Relaxed crystal structures

Hf2MoAl (P4/mmm), relaxed in r2SCAN:
{"group": "P4/mmm", "cell": {"a": 3.409, "c": 6.399}, "sites": [["Hf", "2g", 0, 0, 0.2374], ["Mo", "1c", 0.5, 0.5, 0], ["Al", "1d", 0.5, 0.5, 0.5]]}

Hf2ReGa (P4/mmm), relaxed in r2SCAN:
{"group": "P4/mmm", "cell": {"a": 3.338, "c": 6.373}, "sites": [["Hf", "2g", 0, 0, 0.243], ["Re", "1c", 0.5, 0.5, 0], ["Ga", "1d", 0.5, 0.5, 0.5]]}

Hf2MoTl (P4/mmm), relaxed in PBEsol:
{"group": "P4/mmm", "cell": {"a": 3.423, "c": 6.733}, "sites": [["Hf", "2g", 0, 0, 0.222], ["Mo", "1c", 0.5, 0.5, 0], ["Tl", "1d", 0.5, 0.5, 0.5]]}
